Relaxed point defects in SrBi2O4 (C2/m)

Each is one defect in a periodic cell, named by the atoms that it adds and removes. Nearby atoms may have rearranged, and its site needn't be the most stable one. Unless it was free, the lattice is the bulk crystal's, which may come from another functional.

One interstitial H atom (Bi16HO32Sr8, charge +1), loosely relaxed in r2SCAN+rVV10:
57
Lattice="0.4813 -8.6559 -5.9718 -0.4813 -8.6559 5.9718 -9.1273 -2.164 -6.1495" pbc="T T T"
H -3.616 -10.815 -7.764
Sr -3.944 -8.399 -7.588
Bi -7.122 -15.179 -7.26
Bi -6.937 -10.828 -7.317
Bi -7.147 -6.475 -7.272
O -4.889 -10.824 -7.045
O -5.145 -6.344 -6.952
O -7.116 -12.99 -6.607
O -7.132 -8.656 -6.618
O -7.659 -4.325 -6.637
O -1.342 -10.82 -5.51
O -3.54 -13.023 -5.173
O -7.277 -10.819 -5.175
O -3.546 -8.618 -5.169
O -7.504 -15.147 -5.117
O -7.502 -6.49 -5.127
O -7.475 -2.184 -5.093
Bi -1.546 -8.619 -4.855
Bi -7.853 -17.312 -4.48
Sr -4.755 -15.158 -4.514
Bi -7.754 -12.951 -4.542
Sr -4.666 -10.825 -4.532
Bi -7.757 -8.691 -4.549
Sr -4.76 -6.478 -4.508
Bi -7.896 -4.34 -4.475
O -5.963 -13.006 -3.551
O -6.037 -4.344 -3.566
O -6.022 -17.308 -3.534
O -5.973 -8.639 -3.548
O -3.11 -15.11 -2.592
O -3.081 -10.818 -2.594
O -3.101 -6.54 -2.59
O -3.272 -2.153 -2.438
Bi -1.268 -15.136 -1.668
Bi -1.27 -6.513 -1.655
Sr -4.338 -12.945 -1.632
Bi -1.256 -10.819 -1.645
Sr -4.369 -8.714 -1.624
Sr -4.418 -4.574 -1.626
Bi -1.282 -2.164 -1.575
Bi -7.637 -10.817 -1.287
O -1.638 -17.315 -1.037
O -1.606 -12.984 -1.04
O -5.626 -10.863 -0.995
O -1.616 -8.661 -1.035
O -5.598 -6.61 -0.992
O -1.641 -4.329 -1.038
O -7.861 -8.674 -0.604
O -1.818 -15.143 0.411
O -1.78 -10.822 0.446
O -1.821 -6.501 0.421
O -3.994 -12.956 0.871
O -4.005 -8.694 0.866
Bi -1.979 -12.989 1.108
Bi -1.993 -8.659 1.111
Bi -2.021 -4.367 1.117
Sr -5.284 -10.831 1.444

One interstitial H atom (Bi40HO80Sr20, charge -1), relaxed in r2SCAN+rVV10:
141
Lattice="9.6086 10.8199 0.1777 -9.6086 10.8199 -0.1777 -0.9625 -8.6559 11.9435" pbc="T T T"
O -1.814 2.152 0.424
O -1.82 6.484 0.438
O -1.828 10.812 0.44
O -1.816 15.128 0.437
O 7.785 8.62 0.597
O -4.041 4.316 0.833
O -4.048 8.645 0.828
O -7.912 10.811 0.824
O -4.064 12.982 0.843
O 5.558 6.474 1.016
O 1.637 8.656 1.044
O 5.482 10.809 0.96
O 1.635 12.981 1.049
Bi -2.032 4.305 1.114
O 1.656 4.338 1.052
Bi -2.041 8.645 1.118
Bi -2.054 12.974 1.124
Bi -2.041 17.298 1.109
O 1.634 17.317 1.055
Bi 7.509 10.805 1.282
Sr -5.249 6.491 1.477
Bi -8.342 8.696 1.475
Sr -5.25 10.815 1.462
Bi 1.277 6.473 1.65
Sr 4.354 8.654 1.637
Sr 4.363 12.964 1.639
Bi 1.211 2.085 1.675
Sr 4.328 4.309 1.666
Bi 1.271 10.814 1.656
Bi 1.282 15.152 1.662
O -6.52 8.669 2.439
O 3.098 6.493 2.611
O 3.082 10.814 2.632
O 3.11 15.142 2.604
O 3.031 2.091 2.673
H -0.248 0.563 2.991
O -3.523 2.096 3.309
O -3.566 10.815 3.343
O -3.584 6.491 3.366
O -3.597 15.143 3.372
O 6.033 8.67 3.537
Bi -1.701 2.084 4.303
Sr -4.816 4.31 4.315
Bi -1.762 6.472 4.329
Sr -4.835 8.652 4.335
Bi -1.756 10.814 4.32
Sr -4.852 12.962 4.34
Bi -1.769 15.153 4.314
Sr 4.763 6.493 4.498
Bi 7.855 8.7 4.504
Sr 4.76 10.814 4.518
Bi -8.057 6.482 4.687
Bi 1.616 -0.017 4.869
O -2.145 4.338 4.927
Bi 1.546 4.306 4.861
Bi 1.553 8.645 4.858
O -2.12 8.656 4.933
O -2.123 12.981 4.927
Bi 1.565 12.974 4.855
O -2.191 -0.007 4.978
O -6.047 6.478 4.96
O -5.966 10.802 5.015
O 3.554 4.319 5.142
O 7.488 6.499 5.1
O 3.575 12.983 5.138
O 3.559 8.646 5.15
O -8.289 8.62 5.379
O 1.335 2.151 5.55
O 1.333 6.484 5.54
O 1.341 10.812 5.537
O 1.328 15.13 5.537
O -2.294 -2.164 6.42
O -2.297 2.147 6.439
O -2.28 6.499 6.42
O -2.29 10.821 6.407
O 7.319 4.327 6.579
O -4.543 -0.006 6.821
O -4.51 4.315 6.785
O -8.431 6.465 6.844
O -4.502 8.633 6.801
O 5.103 2.167 6.988
O 1.166 4.32 7.016
O 5.098 6.492 6.965
O 1.169 8.65 7.012
O 1.187 12.971 7.009
Bi -2.539 0.009 7.124
O 1.198 -0.018 7.057
Bi -2.5 4.304 7.067
Bi -2.498 8.65 7.086
Bi -2.498 12.985 7.08
Bi 7.106 6.5 7.25
Sr -5.71 2.165 7.438
Bi -8.798 4.317 7.449
Sr -5.704 6.475 7.428
Bi 0.813 -2.179 7.643
Sr 3.903 -0.02 7.631
Bi 0.808 2.142 7.634
Sr 3.894 4.327 7.611
Bi 0.805 6.48 7.625
Sr 3.888 8.645 7.619
Bi 0.804 10.813 7.622
O -6.97 4.312 8.39
O 2.645 -2.195 8.57
O 2.634 2.169 8.57
O 2.631 6.487 8.569
O 2.62 10.812 8.581
O -4.076 2.152 9.346
O -4.085 10.789 9.348
O -4.083 -2.171 9.351
O -4.089 6.475 9.354
O 5.518 4.336 9.522
Bi -2.256 -2.177 10.297
Sr -5.344 -0.01 10.303
Bi -2.256 2.158 10.299
Sr -5.347 4.327 10.309
Bi -2.261 6.475 10.29
Sr -5.353 8.632 10.312
Bi -2.259 10.805 10.283
Sr 4.258 2.154 10.464
Bi 7.347 4.309 10.456
Sr 4.261 6.488 10.486
Bi -8.522 2.171 10.623
Bi 1.047 -0.007 10.834
Bi 1.049 4.328 10.838
Bi 1.05 8.662 10.847
Bi 1.05 -4.352 10.856
O -2.62 -4.336 10.902
O -2.622 -0.006 10.908
O -6.52 2.158 10.928
O -2.64 4.314 10.913
O -2.624 8.627 10.896
O 6.963 2.148 11.037
O -6.549 6.475 10.962
O 3.054 -0.02 11.109
O 3.055 4.333 11.115
O 3.058 8.652 11.131
O -8.764 4.309 11.306
O 0.833 -2.158 11.502
O 0.841 2.164 11.513
O 0.838 6.49 11.519
O 0.843 10.818 11.503

One interstitial H atom (Bi40HO80Sr20, atomic moments summing to 0.7 μB), relaxed in r2SCAN+rVV10:
141
Lattice="9.6086 10.8199 0.1777 -9.6086 10.8199 -0.1777 -0.9625 -8.6559 11.9435" pbc="T T T"
O -1.778 2.154 0.44
O -1.812 6.486 0.437
O -1.819 10.819 0.437
O -1.818 15.145 0.438
O 7.809 8.65 0.613
O -4.029 4.317 0.827
O -4.032 8.65 0.824
O -7.936 10.818 0.833
O -4.043 12.986 0.83
O 1.653 4.329 1.035
O 5.574 6.493 1.007
O 1.646 8.655 1.044
O 5.555 10.821 0.992
O 1.645 12.983 1.046
O 1.645 17.314 1.041
Bi -2.023 4.321 1.115
Bi -2.026 8.652 1.111
Bi -2.034 12.983 1.115
Bi -2.028 17.307 1.116
Bi 7.57 10.816 1.278
Sr -5.234 6.489 1.463
Bi -8.324 8.667 1.465
Sr -5.233 10.816 1.457
Bi 1.277 2.143 1.633
Sr 4.366 4.329 1.644
Sr 4.369 8.654 1.646
Sr 4.368 12.981 1.646
Bi 1.285 6.488 1.652
Bi 1.282 10.818 1.657
Bi 1.286 15.15 1.655
O -6.501 8.662 2.42
O 3.086 2.139 2.623
O 3.109 6.489 2.602
O 3.106 10.817 2.604
O 3.112 15.148 2.599
H -0.233 0.602 2.997
O -3.576 2.145 3.357
O -3.591 6.488 3.371
O -3.589 10.819 3.367
O -3.596 15.149 3.372
O 6.015 8.659 3.551
Bi -1.765 2.144 4.34
Sr -4.852 4.328 4.33
Bi -1.768 6.487 4.323
Sr -4.85 8.653 4.324
Bi -1.765 10.82 4.315
Sr -4.852 12.982 4.329
Bi -1.77 15.152 4.317
Sr 4.75 6.49 4.509
Bi 7.838 8.67 4.506
Sr 4.746 10.814 4.517
Bi -8.066 6.49 4.678
Bi 1.559 0 4.87
O -2.134 4.33 4.941
Bi 1.54 4.321 4.858
O -2.127 8.655 4.928
Bi 1.541 8.65 4.863
O -2.128 12.985 4.926
Bi 1.547 12.981 4.86
O -2.168 0 4.961
O -6.059 6.496 4.964
O -6.035 10.819 4.98
O 3.546 4.319 5.145
O 7.479 6.497 5.109
O 3.555 12.985 5.145
O 3.547 8.65 5.151
O -8.299 8.653 5.356
O 1.304 2.155 5.533
O 1.329 6.485 5.538
O 1.333 10.817 5.536
O 1.331 15.146 5.532
O -2.303 -2.166 6.418
O -2.307 2.161 6.439
O -2.297 6.495 6.409
O -2.297 10.82 6.401
O 7.31 4.327 6.58
O -4.535 -0.004 6.814
O -4.518 4.329 6.797
O -8.441 6.491 6.831
O -4.512 8.654 6.793
O 1.171 -0.004 7.027
O 5.096 2.162 6.976
O 1.163 4.318 7.011
O 5.092 6.488 6.976
O 1.161 8.651 7.015
O 1.168 12.983 7.011
Bi -2.529 -0.004 7.11
Bi -2.512 4.329 7.09
Bi -2.506 8.657 7.081
Bi -2.505 12.984 7.079
Bi 7.1 6.492 7.261
Sr -5.719 2.166 7.439
Bi -8.804 4.328 7.442
Sr -5.714 6.492 7.431
Bi 0.802 -2.167 7.628
Sr 3.896 -0.006 7.621
Bi 0.799 2.157 7.631
Sr 3.891 4.325 7.612
Bi 0.801 6.484 7.624
Sr 3.885 8.649 7.619
Bi 0.8 10.818 7.621
O -6.98 4.33 8.39
O 2.63 -2.169 8.571
O 2.628 2.162 8.569
O 2.625 6.485 8.573
O 2.619 10.818 8.577
O -4.072 -2.17 9.345
O -4.071 2.162 9.343
O -4.075 6.492 9.344
O -4.075 10.814 9.346
O 5.534 4.326 9.524
Bi -2.248 -2.171 10.294
Sr -5.336 -0.006 10.299
Bi -2.251 2.164 10.295
Sr -5.34 4.33 10.301
Bi -2.252 6.49 10.294
Sr -5.34 8.652 10.306
Bi -2.248 10.813 10.287
Sr 4.268 2.161 10.473
Bi 7.363 4.322 10.462
Sr 4.271 6.487 10.481
Bi -8.53 2.159 10.63
Bi 1.066 -4.328 10.828
Bi 1.06 0 10.835
Bi 1.06 4.326 10.837
Bi 1.062 8.653 10.832
O -2.609 -4.337 10.905
O -2.609 -0.003 10.903
O -6.525 2.161 10.928
O -2.62 4.327 10.906
O -6.537 6.493 10.943
O -2.615 8.653 10.906
O 3.068 -0.002 11.119
O 6.995 2.159 11.065
O 3.067 4.325 11.12
O 3.069 8.651 11.117
O -8.747 4.324 11.302
O 0.853 -2.162 11.508
O 0.85 2.163 11.514
O 0.851 6.489 11.513
O 0.855 10.816 11.497

One interstitial Li atom (Bi16LiO32Sr8, charge +1), loosely relaxed in r2SCAN+rVV10:
57
Lattice="0.4813 -8.6559 -5.9718 -0.4813 -8.6559 5.9718 -9.1273 -2.164 -6.1495" pbc="T T T"
Sr -3.867 -8.673 -7.644
Bi -7.105 -10.858 -7.279
Bi -7.106 -6.469 -7.269
Bi -7.174 -15.169 -7.17
O -5.086 -10.816 -7.072
O -5.089 -6.536 -7.084
O -7.33 -8.666 -6.653
O -7.17 -13.013 -6.517
O -7.087 -4.322 -6.484
O -1.249 -10.837 -5.521
O -3.507 -8.664 -5.163
O -3.537 -12.971 -5.128
O -7.433 -10.814 -5.138
O -7.447 -6.521 -5.133
O -7.718 -2.193 -5.057
O -7.672 -15.141 -5.046
Bi -1.49 -8.671 -4.879
Sr -4.739 -10.82 -4.586
Sr -4.739 -6.511 -4.592
Bi -7.842 -12.938 -4.469
Bi -7.811 -8.672 -4.531
Bi -7.829 -4.394 -4.459
Bi -7.953 -17.322 -4.389
Sr -4.737 -15.01 -4.364
O -5.967 -17.34 -3.816
O -5.97 -8.666 -3.621
O -6.024 -12.941 -3.501
O -6.014 -4.389 -3.487
O -3.1 -15.124 -2.558
O -3.145 -10.864 -2.584
O -3.158 -6.47 -2.597
O -3.087 -2.192 -2.574
Sr -4.212 -8.666 -1.84
Bi -1.259 -15.15 -1.655
Bi -1.298 -10.848 -1.664
Bi -1.311 -6.486 -1.666
Sr -4.409 -12.92 -1.588
Sr -4.414 -4.438 -1.575
Bi -1.263 -2.189 -1.649
Bi -7.656 -10.833 -1.197
O -1.636 -17.323 -1.057
O -1.658 -8.669 -1.071
O -1.648 -12.997 -1.037
O -1.668 -4.337 -1.04
O -5.674 -10.555 -0.8
O -5.668 -6.758 -0.807
O -7.866 -8.67 -0.487
Li -5.951 -8.679 0.195
O -1.799 -10.829 0.424
O -1.847 -6.501 0.413
O -1.683 -15.154 0.459
O -4.006 -13.024 0.822
O -4.083 -8.666 0.753
Bi -1.989 -12.991 1.114
Bi -2.08 -8.662 1.08
Bi -2.002 -4.346 1.112
Sr -5.207 -10.997 1.602

One interstitial Na atom (Bi16NaO32Sr8, charge +1), loosely relaxed in r2SCAN+rVV10:
57
Lattice="0.4813 -8.6559 -5.9718 -0.4813 -8.6559 5.9718 -9.1273 -2.164 -6.1495" pbc="T T T"
Sr -3.865 -8.681 -7.504
Bi -7.11 -15.167 -7.174
Bi -7.111 -10.825 -7.2
Bi -7.106 -6.504 -7.188
O -5.085 -6.503 -6.953
O -5.097 -10.818 -6.914
O -7.34 -12.994 -6.52
O -7.356 -8.669 -6.53
O -7.369 -4.342 -6.545
O -1.415 -10.834 -5.548
O -3.432 -13.143 -5.188
O -7.474 -10.827 -5.053
O -7.442 -2.189 -5.065
O -7.512 -15.165 -5.02
O -3.511 -8.659 -5.036
O -7.407 -6.501 -5.032
Bi -1.498 -8.677 -4.815
Sr -4.701 -10.896 -4.495
Bi -7.833 -17.367 -4.444
Bi -7.842 -12.968 -4.434
Bi -7.807 -8.665 -4.421
Sr -4.705 -6.505 -4.447
Bi -7.809 -4.338 -4.437
Sr -4.986 -15.172 -4.217
O -5.999 -17.36 -3.487
O -6 -12.972 -3.499
O -5.956 -8.717 -3.531
O -5.97 -4.299 -3.536
O -3.078 -10.872 -2.583
O -3.089 -2.153 -2.58
O -3.131 -15.172 -2.528
O -3.046 -6.481 -2.396
Sr -4.368 -8.828 -1.695
Bi -1.1 -6.504 -1.669
Sr -4.382 -4.185 -1.692
Bi -1.29 -15.161 -1.614
Bi -1.253 -10.863 -1.626
Bi -1.258 -2.152 -1.632
Sr -4.341 -12.995 -1.541
Bi -7.582 -10.843 -1.244
O -1.625 -17.32 -0.99
O -1.633 -13.005 -0.989
O -5.567 -10.862 -0.961
O -1.525 -8.668 -1.022
O -1.465 -4.344 -1.008
O -5.597 -6.497 -0.885
O -7.775 -8.68 -0.549
Na -3.582 -6.503 -0.196
O -1.872 -10.832 0.437
O -1.792 -15.163 0.494
O -1.535 -6.506 0.459
O -3.926 -8.521 0.787
O -3.999 -13.006 0.923
Bi -1.916 -8.704 1.128
Bi -1.907 -4.295 1.131
Bi -1.985 -12.998 1.161
Sr -5.181 -10.77 1.468

One interstitial Mg atom (Bi16MgO32Sr8, charge +2), loosely relaxed in r2SCAN+rVV10:
57
Lattice="0.4813 -8.6559 -5.9718 -0.4813 -8.6559 5.9718 -9.1273 -2.164 -6.1495" pbc="T T T"
Sr -3.841 -8.679 -7.623
Bi -7.11 -10.856 -7.279
Bi -7.093 -6.464 -7.284
Bi -7.242 -15.116 -7.151
O -5.09 -10.794 -7.101
O -5.074 -6.55 -7.137
O -7.335 -8.665 -6.679
O -7.039 -13.023 -6.453
O -6.978 -4.318 -6.442
O -1.219 -10.843 -5.512
O -7.427 -6.522 -5.151
O -7.852 -15.144 -5.067
O -3.542 -12.963 -5.101
O -7.454 -10.808 -5.147
O -3.486 -8.664 -5.12
O -7.788 -2.203 -5.066
Bi -1.458 -8.688 -4.875
Sr -4.756 -10.826 -4.609
Sr -4.736 -6.494 -4.62
Bi -7.862 -12.909 -4.458
Bi -7.807 -8.66 -4.543
Bi -7.825 -4.422 -4.452
Bi -8.052 -17.335 -4.39
Sr -4.745 -14.917 -4.275
O -6.007 -17.319 -3.913
O -5.958 -8.67 -3.649
O -6.023 -4.422 -3.453
O -6.063 -12.921 -3.447
O -3.126 -10.894 -2.587
O -3.18 -6.445 -2.588
O -3.096 -2.199 -2.558
O -3.084 -15.111 -2.541
Sr -4.102 -8.675 -2.004
Bi -1.235 -15.157 -1.658
Bi -1.273 -10.858 -1.672
Bi -1.324 -6.457 -1.667
Sr -4.389 -12.91 -1.571
Bi -1.267 -2.203 -1.648
Sr -4.432 -4.451 -1.534
Bi -7.698 -10.891 -1.191
O -1.634 -17.327 -1.054
O -1.647 -8.668 -1.095
O -1.616 -13.003 -1.033
O -1.704 -4.33 -1.029
O -5.723 -10.468 -0.766
O -5.745 -6.849 -0.725
O -7.889 -8.676 -0.48
Mg -5.969 -8.668 0.132
O -1.739 -10.825 0.421
O -1.845 -6.5 0.412
O -1.576 -15.157 0.48
O -4.079 -8.692 0.687
O -3.98 -13.027 0.813
Bi -2.075 -8.658 1.05
Bi -1.955 -12.984 1.116
Bi -2.001 -4.346 1.128
Sr -5.204 -11.094 1.658

One interstitial Mg atom (Bi16MgO32Sr8), loosely relaxed in r2SCAN+rVV10:
57
Lattice="0.4813 -8.6559 -5.9718 -0.4813 -8.6559 5.9718 -9.1273 -2.164 -6.1495" pbc="T T T"
Sr -3.924 -8.672 -7.619
Bi -7.109 -15.141 -7.332
Bi -7.177 -10.752 -7.136
O -5.139 -10.742 -6.993
O -5.587 -6.562 -7.021
Bi -7.797 -6.483 -6.986
O -7.344 -12.944 -6.635
O -7.582 -8.676 -6.35
O -7.378 -4.313 -6.369
O -1.33 -10.777 -5.602
O -3.469 -12.865 -5.171
O -3.549 -8.612 -5.205
O -7.487 -15.152 -5.06
O -7.32 -10.884 -4.964
O -7.269 -2.081 -5.018
Sr -4.177 -15.183 -4.887
Bi -1.555 -8.615 -4.879
Sr -4.705 -10.8 -4.556
Sr -4.894 -6.478 -4.563
Bi -7.842 -17.296 -4.55
Bi -7.843 -13.017 -4.515
Bi -7.784 -4.258 -4.27
Bi -7.819 -8.693 -4.222
O -7.5 -6.479 -4.032
O -5.929 -16.967 -3.66
O -5.95 -13.343 -3.604
O -5.882 -8.762 -3.603
O -5.866 -4.194 -3.586
Mg -6.407 -15.164 -2.977
O -3.031 -6.654 -2.796
O -3.061 -10.792 -2.605
O -3.157 -2.086 -2.64
O -3.288 -15.163 -2.526
Sr -4.318 -8.707 -1.763
Bi -1.362 -15.152 -1.742
Sr -4.35 -12.944 -1.686
Bi -1.204 -10.908 -1.717
Bi -1.314 -6.48 -1.699
Sr -4.405 -4.213 -1.675
Bi -1.32 -2.106 -1.726
Bi -7.62 -10.884 -1.208
O -5.547 -6.485 -1.173
O -1.795 -4.294 -1.191
O -1.677 -17.287 -1.087
O -1.713 -13.014 -1.093
O -5.585 -10.86 -1.117
O -1.367 -8.698 -1.09
O -7.863 -8.685 -0.712
O -2.129 -6.514 0.322
O -1.67 -15.15 0.387
O -1.632 -10.875 0.404
O -3.86 -8.821 0.674
O -4.02 -13.021 0.752
Bi -1.863 -8.723 1.001
Bi -1.916 -4.258 0.981
Bi -2.016 -13.038 1.08
Sr -5.173 -10.83 1.358

One interstitial Mg atom (Bi16MgO32Sr8, charge +1, atomic moments summing to 0.6 μB), loosely relaxed in r2SCAN+rVV10:
57
Lattice="0.4813 -8.6559 -5.9718 -0.4813 -8.6559 5.9718 -9.1273 -2.164 -6.1495" pbc="T T T"
Sr -3.934 -8.612 -7.631
Bi -7.046 -15.147 -7.316
Bi -7.137 -6.482 -7.245
Bi -6.9 -10.831 -7.136
O -4.91 -10.81 -6.874
O -5.142 -6.527 -6.936
O -7.317 -12.974 -6.59
O -7.345 -8.671 -6.577
O -7.2 -4.319 -6.607
O -1.317 -10.769 -5.555
O -7.408 -15.141 -5.154
O -3.557 -12.948 -5.151
O -7.485 -2.134 -5.178
O -3.714 -8.616 -5.116
O -7.558 -6.488 -5.106
O -7.355 -10.832 -5.006
Bi -1.704 -8.635 -4.931
Sr -4.689 -15.153 -4.584
Bi -7.787 -17.286 -4.54
Bi -7.809 -13.028 -4.49
Bi -7.873 -8.663 -4.487
Sr -4.877 -6.465 -4.463
Bi -7.848 -4.274 -4.54
Sr -4.766 -10.849 -4.403
O -5.945 -17.339 -3.616
O -5.987 -13.063 -3.561
O -6.09 -8.585 -3.48
O -6.075 -4.254 -3.494
O -3.044 -6.445 -2.661
O -3.084 -2.176 -2.689
O -3.161 -15.135 -2.606
O -3.054 -10.813 -2.619
Mg -0.032 -8.67 -2.594
Bi -1.33 -15.167 -1.684
Sr -4.337 -8.634 -1.716
Sr -4.35 -4.293 -1.668
Bi -1.297 -2.087 -1.693
Sr -4.47 -13.056 -1.608
Bi -1.3 -11.075 -1.605
Bi -1.28 -6.259 -1.628
Bi -7.557 -10.79 -1.344
O -1.808 -17.289 -1.11
O -5.545 -10.791 -1.094
O -1.314 -8.663 -1.127
O -5.519 -6.47 -1.082
O -1.828 -13.076 -1.009
O -1.698 -4.222 -1.035
O -7.749 -8.635 -0.665
O -1.756 -15.167 0.444
O -1.872 -10.86 0.43
O -1.867 -6.446 0.406
O -3.915 -8.647 0.697
O -4.112 -13.029 0.862
Bi -1.925 -8.66 1.021
Bi -2.051 -4.255 1.132
Bi -2.12 -13.039 1.174
Sr -5.194 -10.78 1.385

One interstitial F atom (Bi16FO32Sr8, charge +1), loosely relaxed in r2SCAN+rVV10:
57
Lattice="0.4813 -8.6559 -5.9718 -0.4813 -8.6559 5.9718 -9.1273 -2.164 -6.1495" pbc="T T T"
Sr -3.928 -8.606 -7.584
Bi -7.137 -15.21 -7.199
Bi -7.091 -10.859 -7.25
Bi -7.146 -6.554 -7.249
O -5.077 -10.843 -7.013
O -5.142 -6.427 -6.963
O -7.809 -4.363 -6.656
O -7.228 -8.686 -6.554
O -7.151 -13.027 -6.523
O -1.244 -10.861 -5.428
O -7.54 -15.194 -5.061
O -3.49 -13.044 -5.144
O -7.558 -10.84 -5.119
O -3.552 -8.68 -5.105
O -7.455 -6.499 -5.1
O -7.485 -2.242 -5.074
Bi -1.55 -8.656 -4.818
Bi -7.795 -13.014 -4.469
Sr -4.71 -10.859 -4.537
Bi -7.796 -8.669 -4.471
Sr -4.731 -6.502 -4.509
Bi -7.859 -17.367 -4.445
Sr -4.781 -15.131 -4.412
Bi -7.917 -4.386 -4.448
O -6.005 -17.33 -3.573
O -6.042 -4.404 -3.569
O -5.974 -12.973 -3.532
O -5.979 -8.723 -3.52
O -3.129 -10.855 -2.569
O -3.165 -15.072 -2.516
O -3.152 -6.484 -2.512
F -3.131 -2.597 -2.348
Bi -1.269 -10.862 -1.7
Bi -1.275 -6.507 -1.679
Bi -1.322 -15.191 -1.642
Sr -4.348 -12.967 -1.595
Sr -4.368 -8.727 -1.627
Sr -4.522 -4.497 -1.548
Bi -1.106 -2.212 -1.468
Bi -7.616 -10.823 -1.255
O -1.6 -8.689 -1.111
O -1.704 -17.389 -1.002
O -1.572 -13.018 -1.023
O -5.616 -10.861 -0.892
O -5.616 -6.653 -0.902
O -1.414 -4.344 -0.936
O -7.906 -8.71 -0.578
O -1.84 -15.173 0.448
O -1.744 -10.831 0.402
O -1.714 -6.522 0.424
O -3.98 -12.982 0.87
O -3.869 -8.53 0.864
Bi -1.966 -13.003 1.115
Bi -1.716 -8.707 1.074
Bi -1.973 -4.422 1.174
Sr -5.304 -10.951 1.568
O -3.644 -9.243 2.173

One interstitial F atom (Bi16FO32Sr8, charge +3), loosely relaxed in r2SCAN+rVV10:
57
Lattice="0.4813 -8.6559 -5.9718 -0.4813 -8.6559 5.9718 -9.1273 -2.164 -6.1495" pbc="T T T"
Sr -4.074 -8.521 -7.529
Bi -7.108 -10.86 -7.369
Bi -7.16 -6.322 -7.399
Bi -7.127 -15.167 -7.345
O -5.128 -10.752 -6.938
O -1.421 -8.679 -6.94
O -7.356 -8.577 -6.877
O -5.182 -6.277 -6.938
O -8.007 -4.308 -6.724
O -7.175 -12.941 -6.575
O -1.494 -10.77 -5.41
O -7.508 -15.131 -5.161
O -7.669 -10.688 -5.239
O -7.591 -6.486 -5.192
O -7.441 -2.136 -5.21
O -3.672 -12.977 -5.038
O -3.828 -8.579 -4.981
Bi -7.934 -8.586 -4.874
Bi -1.796 -8.599 -4.772
Bi -7.942 -13.043 -4.564
Bi -1.7 -12.81 -4.576
Bi -7.886 -17.278 -4.501
Sr -4.855 -15.159 -4.539
Sr -4.914 -10.844 -4.472
Sr -4.866 -6.288 -4.502
Bi -7.963 -4.16 -4.54
O -6.087 -4.23 -3.659
O -6.046 -17.262 -3.572
O -6.2 -12.946 -3.47
O -6.699 -8.711 -3.259
O -0.628 -4.396 -3.323
O -2.983 -10.758 -2.706
O -3.1 -6.339 -2.702
O -3.144 -15.065 -2.628
F -3.248 -2.17 -2.58
Bi -1.243 -6.121 -1.901
Sr -4.41 -12.921 -1.754
Bi -1.334 -15.237 -1.697
Sr -4.283 -8.556 -1.658
Bi -1.223 -10.651 -1.632
Sr -4.514 -4.299 -1.562
Bi -7.591 -10.606 -1.45
Bi -1.233 -2.174 -1.431
O -1.468 -12.941 -1.156
O -5.578 -10.723 -1.141
O -5.589 -6.511 -1.097
O -1.638 -8.515 -0.939
O -1.785 -4.354 -0.762
O -7.825 -8.603 -0.61
O -1.961 -15.064 0.419
O -1.794 -10.871 0.475
O -4.087 -12.849 0.788
O -3.96 -8.533 0.817
Bi -2.094 -12.98 0.871
Bi -1.957 -8.669 1.16
Sr -5.319 -10.684 1.373
O -0.861 -6.426 1.366

One interstitial F atom (Bi16FO32Sr8, charge +2, atomic moments summing to 0.9 μB), loosely relaxed in r2SCAN+rVV10:
57
Lattice="0.4813 -8.6559 -5.9718 -0.4813 -8.6559 5.9718 -9.1273 -2.164 -6.1495" pbc="T T T"
Sr -4.033 -8.624 -7.504
Bi -7.147 -10.886 -7.269
Bi -7.104 -15.206 -7.198
Bi -7.169 -6.555 -7.231
O -5.169 -6.384 -6.964
O -5.149 -10.874 -6.914
O -7.868 -4.376 -6.675
O -7.146 -13.023 -6.485
O -7.151 -8.712 -6.514
O -1.306 -10.869 -5.437
O -8.063 -10.858 -5.237
O -3.483 -13.09 -5.101
O -3.571 -8.654 -5.061
O -7.44 -6.49 -5.08
O -7.45 -2.255 -5.095
O -7.481 -15.215 -5.05
Bi -1.565 -8.651 -4.796
Bi -7.841 -17.39 -4.461
Sr -4.63 -10.883 -4.51
Bi -7.801 -8.63 -4.462
Sr -4.725 -6.467 -4.503
Bi -7.931 -4.367 -4.46
Sr -4.819 -15.105 -4.391
Bi -7.82 -13.079 -4.448
O -5.977 -17.361 -3.599
O -5.99 -12.889 -3.542
O -6.008 -8.856 -3.497
O -6.066 -4.399 -3.54
O -3.223 -15.166 -2.494
O -3.091 -10.809 -2.55
O -3.142 -6.539 -2.511
F -3.23 -2.442 -2.363
Bi -1.224 -10.916 -1.718
Sr -4.351 -8.727 -1.661
Bi -1.245 -6.465 -1.739
Bi -1.362 -15.232 -1.648
Sr -4.336 -12.96 -1.58
Sr -4.488 -4.48 -1.528
Bi -1.145 -2.185 -1.474
Bi -7.567 -10.813 -1.28
O -1.651 -13.041 -1.053
O -1.371 -8.687 -1.147
O -1.742 -17.392 -0.986
O -1.554 -4.33 -0.996
O -5.575 -10.846 -0.856
O -5.583 -6.661 -0.903
O -7.905 -8.714 -0.601
O -1.646 -10.828 0.394
O -1.62 -6.537 0.379
O -1.838 -15.179 0.453
O -3.975 -12.964 0.905
O -3.736 -8.584 0.885
Bi -1.353 -8.684 0.987
Bi -1.952 -13.014 1.095
Bi -1.957 -4.425 1.142
Sr -5.356 -10.981 1.598
O -3.638 -9.021 2.155
